Relaxed crystal structures

In4SnS8 (R3m), relaxed in r2SCAN+rVV10:
{"group": "R3m", "cell": {"a": 7.551, "c": 18.491}, "sites": [["In", "3a", 0, 0, 0], ["In", "9b", 0.154, 0.846, 0.4658], ["Sn", "3a", 0, 0, 0.6206], ["S", "3a", 0, 0, 0.3822], ["S", "3a", 0, 0, 0.8669], ["S", "9b", 0.1544, 0.8456, 0.715], ["S", "9b", 0.1703, 0.8297, 0.2163]]}

ScInS3 (Fddd), relaxed in r2SCAN+rVV10:
{"group": "Fddd", "origin": 2, "cell": {"a": 10.71, "b": 7.444, "c": 22.113}, "sites": [["Sc", "16g", 0.125, 0.125, 0.0431], ["In", "16g", 0.125, 0.125, 0.3755], ["S", "16f", 0.125, 0.8848, 0.125], ["S", "32h", 0.3666, 0.1303, 0.043]]}

Sc2S3 (Fddd), relaxed in r2SCAN+rVV10:
{"group": "Fddd", "origin": 2, "cell": {"a": 10.368, "b": 7.373, "c": 22.028}, "sites": [["Sc", "16g", 0.125, 0.125, 0.0414], ["Sc", "16g", 0.125, 0.125, 0.3773], ["S", "16f", 0.125, 0.8829, 0.125], ["S", "32h", 0.3712, 0.1323, 0.044]]}

ScInS3 (Fddd), relaxed in r2SCAN:
{"group": "Fddd", "origin": 2, "cell": {"a": 10.783, "b": 7.487, "c": 22.221}, "sites": [["Sc", "16g", 0.125, 0.125, 0.0433], ["In", "16g", 0.125, 0.125, 0.376], ["S", "16f", 0.125, 0.8868, 0.125], ["S", "32h", 0.3653, 0.1321, 0.0436]]}

Sc3InS6 (R3), relaxed in r2SCAN+rVV10:
{"group": "R3", "cell": {"a": 6.474, "c": 17.572}, "sites": [["Sc", "3a", 0, 0, 0], ["Sc", "3a", 0, 0, 0.1956], ["Sc", "3a", 0, 0, 0.5051], ["In", "3a", 0, 0, 0.7017], ["S", "9b", 0.0013, 0.6893, 0.5973], ["S", "9b", 0.0112, 0.311, 0.0974]]}

Sc3InS6 (C2/c), relaxed in r2SCAN+rVV10:
{"group": "C2/c", "cell": {"a": 7.403, "b": 22.115, "c": 6.406, "beta": 124.69}, "sites": [["Sc", "4e", 0, 0.0424, 0.25], ["Sc", "4e", 0, 0.2083, 0.25], ["Sc", "4e", 0, 0.8732, 0.25], ["In", "4e", 0, 0.3764, 0.25], ["S", "8f", 0.2364, 0.1255, 0.241], ["S", "8f", 0.2347, 0.0434, 0.7365], ["S", "8f", 0.2484, 0.2069, 0.7386]]}
